Relaxed crystal structures

LiNbSe2 (P63/mmc), relaxed in HSEsol:
{"group": "P6_3/mmc", "cell": {"a": 3.461, "c": 13.452}, "sites": [["Li", "2a", 0, 0, 0], ["Nb", "2b", 0, 0, 0.25], ["Se", "4f", "1/3", "2/3", 0.1278]]}

NaTaSe2 (P63/mmc), relaxed in HSEsol:
{"group": "P6_3/mmc", "cell": {"a": 3.484, "c": 14.883}, "sites": [["Na", "2a", 0, 0, 0], ["Ta", "2b", 0, 0, 0.25], ["Se", "4f", "1/3", "2/3", 0.1404]]}

NaMoSe2 (P-1), relaxed in HSEsol:
{"group": "P-1", "cell": {"a": 6.905, "b": 7.081, "c": 8.222, "alpha": 115.12, "beta": 114.91, "gamma": 60.37}, "sites": [["Na", "2i", 0.2551, 0.2984, 0.5203], ["Na", "2i", 0.7264, 0.2674, 0.5097], ["Mo", "2i", 0.2453, 0.1806, -0.0085], ["Mo", "2i", 0.1955, 0.795, 0.0023], ["Se", "2i", -0.0007, 0.0264, 0.2543], ["Se", "2i", 0.4957, 0.9682, 0.222], ["Se", "2i", 0.9849, 0.4959, 0.192], ["Se", "2i", 0.4696, 0.4577, 0.1693]]}

LiInSe2 (P-3m1), relaxed in HSEsol:
{"group": "P-3m1", "cell": {"a": 3.877, "c": 6.445}, "sites": [["In", "1a", 0, 0, 0], ["Li", "1b", 0, 0, 0.5], ["Se", "2d", "1/3", "2/3", 0.2438]]}

LiTlSe2 (P-3m1), relaxed in HSEsol:
{"group": "P-3m1", "cell": {"a": 3.951, "c": 6.462}, "sites": [["Tl", "1a", 0, 0, 0], ["Li", "1b", 0, 0, 0.5], ["Se", "2d", "1/3", "2/3", 0.2525]]}

LiScSe2 (P-3m1), relaxed in HSEsol:
{"group": "P-3m1", "cell": {"a": 3.787, "c": 6.437}, "sites": [["Sc", "1a", 0, 0, 0], ["Li", "1b", 0, 0, 0.5], ["Se", "2d", "1/3", "2/3", 0.2424]]}

LiSbSe2 (P-3m1), relaxed in HSEsol:
{"group": "P-3m1", "cell": {"a": 3.96, "c": 6.615}, "sites": [["Sb", "1a", 0, 0, 0], ["Li", "1b", 0, 0, 0.5], ["Se", "2d", "1/3", "2/3", 0.2589]]}

LiBiSe2 (R-3m), relaxed in HSEsol:
{"group": "R-3m", "cell": {"a": 4.068, "c": 19.499}, "sites": [["Bi", "3a", 0, 0, 0], ["Li", "3b", 0, 0, 0.5], ["Se", "6c", 0, 0, 0.2452]]}

LiBiSe2 (P3m1), relaxed in HSEsol:
{"group": "P3m1", "cell": {"a": 4.122, "c": 6.979}, "sites": [["Bi", "1a", 0, 0, 0], ["Li", "1b", "1/3", "2/3", 0.5882], ["Se", "1b", "1/3", "2/3", 0.2229], ["Se", "1c", "2/3", "1/3", 0.7368]]}

LiBiSe2 (Fd-3m), relaxed in HSEsol:
{"group": "Fd-3m", "origin": 2, "cell": {"a": 11.438}, "sites": [["Li", "16c", 0, 0, 0], ["Bi", "16d", 0.5, 0.5, 0.5], ["Se", "32e", 0.2457, 0.2457, 0.2457]]}
